Relaxed structures: Fd-3m LaPt2(100) on Fm-3m NaCl(100)

1 cell of LaPt2(100) on 2 of NaCl(100), with [01-1] along [001]; the film is strained by +0.6% and +0.6% in the plane and −0.8% along its normal. The learned potential PET-MAD placed the film on the substrate, for up to three pairs of terminations. DFT then relaxed up to 6 Å on each side of the interface, with the rest of the substrate held and the rest of the film rigid, and the same atoms of each slab alone.

The interface (14 Cl, 6 La, 14 Na and 12 Pt atoms), relaxed in r2SCAN+rVV10:
46
Lattice="3.9255 3.9255 0 -3.9255 3.9255 0 0 0 43.2" pbc="T T F"
Cl -1.96 1.96 6.625
Cl -1.96 5.886 6.625
Na -3.922 3.925 6.731
Na 0.003 3.925 6.731
Na -1.952 1.968 9.439
Na -1.952 5.893 9.439
Cl -3.923 3.925 9.47
Cl 0.002 3.925 9.47
Na 0 0 12.237
Cl -1.963 1.963 12.237
Cl 1.963 1.963 12.237
Na 0 3.926 12.237
Cl 0 0 15.013
Na -1.963 1.963 15.013
Na 1.963 1.963 15.013
Cl 0 3.926 15.013
Na 0 0 17.789
Cl -1.963 1.963 17.789
Cl 1.963 1.963 17.789
Na 0 3.926 17.789
Na 1.963 1.968 20.531
Cl 0.001 0.005 20.585
Na -1.962 1.967 20.579
Cl 0 3.931 20.579
Cl 1.962 1.972 23.211
Na -0.001 3.935 23.344
Na 0 0.007 23.423
Cl -1.962 1.971 23.535
Pt 0.952 0.954 26.248
Pt 2.982 2.981 26.251
La -1.961 1.975 26.519
Pt -0.968 4.898 28.044
Pt 0.978 2.953 28.052
La 0.002 0.006 28.85
Pt -0.976 2.953 29.933
Pt 0.977 4.907 29.933
La 1.965 1.966 30.843
Pt -0.977 0.982 31.833
Pt -2.938 2.944 31.841
La 0 3.93 32.792
Pt 0.963 0.973 33.806
Pt 2.955 2.956 33.794
La -1.966 1.967 34.712
Pt -0.938 4.861 35.645
Pt 0.945 2.997 35.652
La -0.004 0.003 36.583

The strained slab of Fd-3m LaPt2(100) alone (6 La and 12 Pt atoms), relaxed in r2SCAN+rVV10:
18
Lattice="3.9255 3.9255 0 -3.9255 3.9255 0 0 0 24" pbc="T T F"
Pt -2.978 4.86 6.847
Pt -0.936 6.902 6.849
La 1.964 5.885 7.206
Pt 0.986 2.937 8.637
Pt -0.975 4.897 8.634
La 0.003 7.845 9.471
Pt -0.974 2.943 10.512
Pt 0.98 4.896 10.512
La -1.96 5.881 11.446
Pt 2.951 4.897 12.422
Pt 0.99 6.86 12.43
La 0.003 3.92 13.381
Pt -2.96 4.888 14.395
Pt -0.968 6.872 14.383
La 1.962 5.883 15.301
Pt 0.947 2.987 16.241
Pt -0.935 4.851 16.234
La -0.001 7.844 17.172

The interface (14 Cl, 6 La, 14 Na and 12 Pt atoms), relaxed in r2SCAN+rVV10:
46
Lattice="3.9255 3.9255 0 -3.9255 3.9255 0 0 0 43.2" pbc="T T F"
Cl -1.96 1.96 6.67
Cl -1.96 5.886 6.67
Na -3.922 3.925 6.776
Na 0.003 3.925 6.776
Na -1.952 1.968 9.483
Cl -3.923 3.925 9.515
Cl 0.002 3.925 9.515
Na -1.952 5.893 9.483
Na 0 0 12.282
Cl -1.963 1.963 12.282
Cl 1.963 1.963 12.282
Na 0 3.926 12.282
Cl 0 0 15.057
Na -1.963 1.963 15.057
Na 1.963 1.963 15.057
Cl 0 3.926 15.057
Na 0 0 17.833
Cl -1.963 1.963 17.833
Cl 1.963 1.963 17.833
Na 0 3.926 17.833
Cl 0.015 3.834 20.552
Na -1.889 5.837 20.609
Cl -0.004 0.024 20.659
Na 1.898 5.861 20.661
Na 0.086 3.557 23.147
Cl -1.716 5.747 23.437
Cl 1.74 5.819 23.583
Na 0.02 0.39 24.26
La -0.248 5.251 26.117
Pt 0.998 1.939 27.117
Pt 3.174 3.882 27.111
La -1.794 2.877 28.103
Pt 1.087 3.996 28.903
Pt -0.91 5.872 29.059
La 0.174 0.93 30.013
Pt -0.821 3.872 30.93
Pt 1.125 5.851 30.939
La 2.102 2.926 31.912
Pt -0.848 1.943 32.862
Pt -2.799 3.894 32.867
La 0.132 4.885 33.903
Pt 1.115 1.935 34.737
Pt 3.091 3.913 34.737
La -1.833 2.926 36.234
Pt 1.058 3.963 36.533
Pt -0.794 5.82 36.541

The strained slab of Fd-3m LaPt2(100) alone (6 La and 12 Pt atoms), relaxed in r2SCAN+rVV10:
18
Lattice="3.9255 3.9255 0 -3.9255 3.9255 0 0 0 24" pbc="T T F"
La -0.171 5.171 6.898
Pt 1.11 1.835 7.823
Pt 3.173 3.896 7.823
La -1.769 2.845 8.824
Pt 1.073 3.934 9.59
Pt -0.863 5.87 9.771
La 0.193 0.892 10.712
Pt -0.8 3.846 11.643
Pt 1.159 5.805 11.645
La 2.128 2.885 12.619
Pt -0.822 1.903 13.569
Pt -2.773 3.854 13.574
La 0.158 4.844 14.61
Pt 1.141 1.895 15.444
Pt 3.117 3.873 15.444
La -1.807 2.885 16.941
Pt 1.084 3.922 17.24
Pt -0.768 5.779 17.248

The interface (14 Cl, 6 La, 14 Na and 12 Pt atoms), relaxed in r2SCAN+rVV10:
46
Lattice="3.9255 3.9255 0 -3.9255 3.9255 0 0 0 44.8" pbc="T T F"
Cl -1.96 1.96 7.299
Cl -1.96 5.886 7.299
Na -3.922 3.925 7.405
Na 0.003 3.925 7.405
Na -1.952 1.968 10.112
Cl -3.923 3.925 10.144
Cl 0.002 3.925 10.144
Na -1.952 5.893 10.112
Na 0 0 12.911
Cl -1.963 1.963 12.911
Cl 1.963 1.963 12.911
Na 0 3.926 12.911
Cl 0 0 15.687
Na -1.963 1.963 15.687
Na 1.963 1.963 15.687
Cl 0 3.926 15.687
Na 0 0 18.462
Cl -1.963 1.963 18.462
Cl 1.963 1.963 18.462
Na 0 3.926 18.462
Na -1.962 1.98 21.243
Na 1.95 1.98 21.215
Cl -0.006 0.011 21.257
Cl -0.009 3.95 21.274
Cl 1.916 2.007 23.913
Na 3.905 3.936 24.017
Na 0.003 3.971 24.121
Cl -1.945 1.993 24.185
Pt -0.966 5.036 26.838
La -2.072 2.205 27.165
Pt 0.73 1.429 28.342
Pt 2.657 3.357 28.328
La -0.154 4.224 29.307
Pt -3.168 3.315 30.203
Pt -1.203 1.351 30.258
La 1.761 2.316 31.201
Pt -1.212 3.324 32.161
Pt 0.751 5.287 32.161
La -0.19 0.34 33.14
Pt 0.726 3.339 34.095
Pt -1.222 5.294 34.119
La -2.12 2.258 35.035
Pt 0.673 1.403 35.996
Pt 2.662 3.405 35.994
La -0.206 4.264 37.175
Pt -2.955 3.089 37.502

The strained slab of Fd-3m LaPt2(100) alone (6 La and 12 Pt atoms), relaxed in r2SCAN+rVV10:
18
Lattice="3.9255 3.9255 0 -3.9255 3.9255 0 0 0 24" pbc="T T F"
Pt -0.973 5.071 6.679
La -2.112 2.285 7.037
Pt 0.717 1.464 8.174
Pt 2.631 3.384 8.173
La -0.171 4.271 9.153
Pt -3.163 3.335 10.016
Pt -1.204 1.381 10.079
La 1.75 2.35 11.038
Pt -1.21 3.348 11.993
Pt 0.753 5.311 11.993
La -0.188 0.365 12.971
Pt 0.728 3.363 13.926
Pt -1.221 5.318 13.95
La -2.118 2.282 14.867
Pt 0.675 1.427 15.827
Pt 2.664 3.429 15.826
La -0.204 4.288 17.007
Pt -2.954 3.113 17.334
